Relaxed structures: P63/mmc WS2(0001) on P4/nmm BaHBr(001)

12 cells of WS2(0001) on 5 of BaHBr(001), with [11-20] along [110]; the film is strained by +0.9% and −2.9% in the plane and +1.1% along its normal. The learned potential PET-MAD placed the film on the substrate, for up to three pairs of terminations. DFT then relaxed up to 6 Å on each side of the interface, with the rest of the substrate held and the rest of the film rigid, and the same atoms of each slab alone.

The interface (30 Ba, 30 Br, 30 H, 96 S and 48 W atoms), relaxed in r2SCAN+rVV10:
234
Lattice="4.5178 4.5178 0 -13.5533 9.0355 0 0 0 57.6" pbc="T T F"
Br -6.777 4.52 6.613
Br -2.26 4.52 6.613
Br 2.258 4.52 6.613
Br -11.295 9.038 6.613
Br -6.777 9.038 6.613
Ba 0 2.261 7.787
Ba -9.035 6.778 7.787
Ba -4.517 6.778 7.787
Ba 0 6.778 7.787
Ba -9.035 11.296 7.787
H 0 0 9.198
H -2.264 2.257 9.198
H 2.254 2.257 9.198
H -4.518 4.518 9.198
H 0 4.518 9.198
H -6.782 6.775 9.198
H -2.264 6.775 9.198
H -9.035 9.035 9.198
H -4.517 9.035 9.198
H -6.782 11.293 9.198
Ba -6.781 4.521 10.616
Ba -2.264 4.52 10.616
Ba 2.254 4.52 10.616
Ba -11.299 9.038 10.616
Ba -6.781 9.038 10.616
Br 0 2.259 11.702
Br -9.036 6.777 11.702
Br -4.518 6.777 11.702
Br 0 6.777 11.702
Br -9.036 11.294 11.702
Br -6.777 4.518 13.992
Br -2.259 4.518 13.992
Br 2.259 4.518 13.992
Br -11.294 9.035 13.992
Br -6.777 9.035 13.992
Ba 0 2.259 15.088
Ba -9.036 6.777 15.088
Ba -4.518 6.777 15.088
Ba 0 6.777 15.088
Ba -9.036 11.294 15.088
H 0 0 16.516
H -2.259 2.259 16.516
H 2.259 2.259 16.516
H -4.518 4.518 16.516
H 0 4.518 16.516
H -6.777 6.777 16.516
H -2.259 6.777 16.516
H -9.036 9.036 16.516
H -4.518 9.035 16.516
H -6.777 11.294 16.516
Ba -6.777 4.518 17.944
Ba -2.259 4.518 17.944
Ba 2.259 4.518 17.944
Ba -11.294 9.035 17.944
Ba -6.777 9.035 17.944
Br 0 2.259 19.04
Br -9.036 6.777 19.04
Br -4.518 6.777 19.04
Br 0 6.777 19.04
Br -9.036 11.294 19.04
Br -6.777 4.518 21.33
Br -2.259 4.518 21.33
Br 2.259 4.518 21.33
Br -11.294 9.035 21.33
Br -6.777 9.035 21.33
Ba 0.002 2.257 22.382
Ba -9.036 6.777 22.384
Ba -4.52 6.779 22.384
Ba -0.001 6.778 22.399
Ba -9.032 11.291 22.394
H -0.002 0.003 23.773
H -2.247 2.254 23.772
H 2.256 2.261 23.774
H -4.523 4.53 23.766
H 0.005 4.506 23.772
H -6.779 6.776 23.774
H -2.271 6.781 23.767
H -9.033 9.027 23.765
H -4.518 9.038 23.774
H -6.768 11.292 23.764
Ba -6.784 4.525 25.149
Ba -2.259 4.518 25.145
Ba 2.263 4.514 25.149
Ba -11.294 9.036 25.148
Ba -6.772 9.03 25.151
Br -0.011 6.79 26.119
Br 0.004 2.254 26.229
Br -9.056 6.797 26.207
Br -4.516 6.772 26.212
Br -9.008 11.268 26.152
S -8.1 5.794 29.347
S -5.856 8.069 29.33
S -8.87 8.831 29.333
S -11.889 9.584 29.348
S -6.618 11.082 29.333
S -1.357 1.289 29.381
S 0.924 3.57 29.382
S -2.091 4.303 29.363
S -5.1 5.039 29.357
S 0.176 6.553 29.407
S -2.826 7.312 29.358
S -9.638 11.849 29.375
W 2.182 2.288 30.943
W -0.828 3.04 30.944
W 4.442 4.548 30.942
W -4.593 6.805 30.912
W -7.606 7.558 30.906
W -10.616 8.311 30.91
W -2.331 9.061 30.937
W -5.346 9.818 30.906
W -8.36 10.572 30.919
W -3.839 3.793 30.95
W 1.432 5.299 30.977
W -1.58 6.052 30.951
S -1.326 1.294 32.531
S 0.918 3.539 32.531
S -2.091 4.304 32.521
S -5.106 5.071 32.507
S -8.122 5.817 32.49
S 0.16 6.571 32.539
S -2.859 7.319 32.508
S -5.861 8.073 32.48
S -8.867 8.818 32.484
S -11.869 9.563 32.504
S -6.605 11.079 32.484
S -9.615 11.828 32.513
S 2.204 2.27 35.634
S -0.808 3.023 35.634
S -3.82 3.776 35.634
S 4.463 4.529 35.634
S 1.451 5.282 35.634
S -1.561 6.035 35.634
S -4.573 6.788 35.634
S -7.585 7.541 35.634
S -10.596 8.294 35.634
S -2.314 9.047 35.634
S -5.326 9.8 35.634
S -8.338 10.553 35.634
W -1.317 1.273 37.207
W 0.942 3.532 37.207
W -2.07 4.285 37.207
W -5.082 5.038 37.207
W -8.093 5.791 37.207
W 0.189 6.544 37.207
W -2.823 7.297 37.207
W -5.835 8.05 37.207
W -8.846 8.803 37.207
W -11.858 9.556 37.207
W -6.587 11.062 37.207
W -9.599 11.815 37.207
S 2.204 2.27 38.78
S -0.808 3.023 38.78
S -3.82 3.776 38.78
S 4.463 4.529 38.78
S 1.451 5.282 38.78
S -1.561 6.035 38.78
S -4.573 6.788 38.78
S -7.585 7.541 38.78
S -10.597 8.294 38.78
S -2.314 9.047 38.78
S -5.326 9.8 38.78
S -8.338 10.553 38.78
S -1.309 1.269 41.913
S 0.95 3.528 41.913
S -2.062 4.281 41.913
S -5.074 5.034 41.913
S -8.086 5.787 41.913
S 0.197 6.54 41.913
S -2.815 7.293 41.913
S -5.827 8.046 41.913
S -8.839 8.799 41.913
S -11.851 9.551 41.913
S -6.58 11.057 41.913
S -9.592 11.81 41.913
W 2.211 2.265 43.485
W -0.801 3.018 43.485
W -3.813 3.771 43.485
W 4.47 4.524 43.485
W 1.458 5.277 43.485
W -1.554 6.03 43.485
W -4.566 6.783 43.485
W -7.578 7.536 43.485
W -10.59 8.289 43.485
W -2.307 9.042 43.485
W -5.319 9.795 43.485
W -8.331 10.548 43.485
S -1.309 1.269 45.058
S 0.95 3.527 45.058
S -2.062 4.28 45.058
S -5.074 5.033 45.058
S -8.086 5.786 45.058
S 0.197 6.539 45.058
S -2.815 7.292 45.058
S -5.827 8.045 45.058
S -8.839 8.798 45.058
S -11.851 9.551 45.058
S -6.58 11.057 45.058
S -9.592 11.81 45.058
S 2.225 2.251 48.108
S -0.787 3.004 48.108
S -3.799 3.757 48.108
S 4.484 4.51 48.108
S 1.472 5.263 48.108
S -1.54 6.016 48.108
S -4.552 6.769 48.108
S -7.563 7.522 48.108
S -10.575 8.275 48.108
S -2.293 9.028 48.108
S -5.305 9.781 48.108
S -8.316 10.534 48.108
W -1.297 1.255 49.681
W 0.962 3.513 49.681
W -2.05 4.266 49.681
W -5.062 5.019 49.681
W -8.074 5.772 49.681
W 0.209 6.525 49.681
W -2.803 7.278 49.681
W -5.815 8.031 49.681
W -8.827 8.784 49.681
W -11.839 9.537 49.681
W -6.568 11.043 49.681
W -9.58 11.796 49.681
S 2.224 2.253 51.253
S -0.788 3.006 51.253
S -3.799 3.759 51.253
S 4.483 4.512 51.253
S 1.471 5.265 51.253
S -1.54 6.018 51.253
S -4.552 6.77 51.253
S -7.564 7.524 51.253
S -10.576 8.276 51.253
S -2.293 9.029 51.253
S -5.305 9.782 51.253
S -8.317 10.535 51.253

The strained slab of P63/mmc WS2(0001) alone (96 S and 48 W atoms), relaxed in r2SCAN+rVV10:
144
Lattice="4.5178 4.5178 0 -13.5533 9.0355 0 0 0 35.84" pbc="T T F"
S -1.339 1.293 6.984
S 0.92 3.552 6.984
S -2.092 4.305 6.984
S -5.104 5.058 6.984
S -8.116 5.811 6.984
S 0.167 6.564 6.984
S -2.845 7.317 6.984
S -5.857 8.07 6.984
S -8.869 8.823 6.984
S -11.881 9.576 6.984
S -6.61 11.082 6.984
S -9.622 11.835 6.984
W 2.184 2.288 8.558
W -0.828 3.041 8.558
W -3.84 3.794 8.558
W 4.443 4.547 8.558
W 1.431 5.3 8.558
W -1.581 6.053 8.558
W -4.593 6.806 8.558
W -7.604 7.559 8.558
W -10.616 8.312 8.558
W -2.334 9.065 8.558
W -5.346 9.818 8.558
W -8.357 10.571 8.558
S -1.339 1.293 10.133
S 0.921 3.552 10.133
S -2.091 4.304 10.133
S -5.103 5.058 10.133
S -8.115 5.811 10.133
S 0.168 6.563 10.133
S -2.845 7.316 10.133
S -5.856 8.069 10.133
S -8.868 8.823 10.133
S -11.88 9.576 10.133
S -6.609 11.081 10.133
S -9.621 11.834 10.133
S 2.192 2.278 13.209
S -0.82 3.031 13.209
S -3.832 3.784 13.209
S 4.451 4.537 13.209
S 1.439 5.29 13.209
S -1.573 6.043 13.209
S -4.585 6.796 13.209
S -7.597 7.549 13.209
S -10.609 8.302 13.209
S -2.326 9.055 13.209
S -5.338 9.808 13.209
S -8.35 10.561 13.209
W -1.329 1.281 14.782
W 0.93 3.54 14.782
W -2.082 4.293 14.782
W -5.094 5.046 14.782
W -8.106 5.799 14.782
W 0.177 6.552 14.782
W -2.835 7.305 14.782
W -5.847 8.058 14.782
W -8.859 8.811 14.782
W -11.871 9.564 14.782
W -6.6 11.07 14.782
W -9.612 11.823 14.782
S 2.191 2.278 16.355
S -0.821 3.031 16.355
S -3.833 3.784 16.355
S 4.45 4.537 16.355
S 1.438 5.29 16.355
S -1.574 6.043 16.355
S -4.585 6.796 16.355
S -7.597 7.549 16.355
S -10.609 8.302 16.355
S -2.327 9.055 16.355
S -5.338 9.808 16.355
S -8.35 10.561 16.355
S -1.322 1.277 19.488
S 0.937 3.536 19.488
S -2.075 4.289 19.488
S -5.087 5.042 19.488
S -8.098 5.794 19.488
S 0.184 6.547 19.488
S -2.828 7.3 19.488
S -5.839 8.053 19.488
S -8.851 8.806 19.488
S -11.863 9.559 19.488
S -6.592 11.065 19.488
S -9.604 11.818 19.488
W 2.198 2.273 21.06
W -0.814 3.026 21.06
W -3.825 3.779 21.06
W 4.457 4.532 21.06
W 1.445 5.285 21.06
W -1.567 6.038 21.06
W -4.579 6.791 21.06
W -7.59 7.544 21.06
W -10.602 8.297 21.06
W -2.32 9.05 21.06
W -5.331 9.803 21.06
W -8.343 10.556 21.06
S -1.321 1.276 22.633
S 0.938 3.535 22.633
S -2.074 4.288 22.633
S -5.086 5.041 22.633
S -8.098 5.794 22.633
S 0.185 6.547 22.633
S -2.827 7.3 22.633
S -5.839 8.053 22.633
S -8.851 8.806 22.633
S -11.863 9.559 22.633
S -6.592 11.065 22.633
S -9.604 11.818 22.633
S 2.213 2.259 25.683
S -0.799 3.012 25.683
S -3.811 3.765 25.683
S 4.472 4.518 25.683
S 1.46 5.271 25.683
S -1.552 6.024 25.683
S -4.564 6.777 25.683
S -7.576 7.53 25.683
S -10.588 8.283 25.683
S -2.305 9.036 25.683
S -5.317 9.789 25.683
S -8.329 10.542 25.683
W -1.31 1.262 27.256
W 0.949 3.521 27.256
W -2.062 4.274 27.256
W -5.074 5.027 27.256
W -8.086 5.78 27.256
W 0.196 6.533 27.256
W -2.815 7.286 27.256
W -5.827 8.039 27.256
W -8.839 8.792 27.256
W -11.851 9.545 27.256
W -6.58 11.051 27.256
W -9.592 11.804 27.256
S 2.212 2.261 28.828
S -0.8 3.013 28.828
S -3.812 3.767 28.828
S 4.471 4.519 28.828
S 1.459 5.272 28.828
S -1.553 6.025 28.828
S -4.565 6.778 28.828
S -7.577 7.531 28.828
S -10.588 8.284 28.828
S -2.306 9.037 28.828
S -5.318 9.79 28.828
S -8.33 10.543 28.828
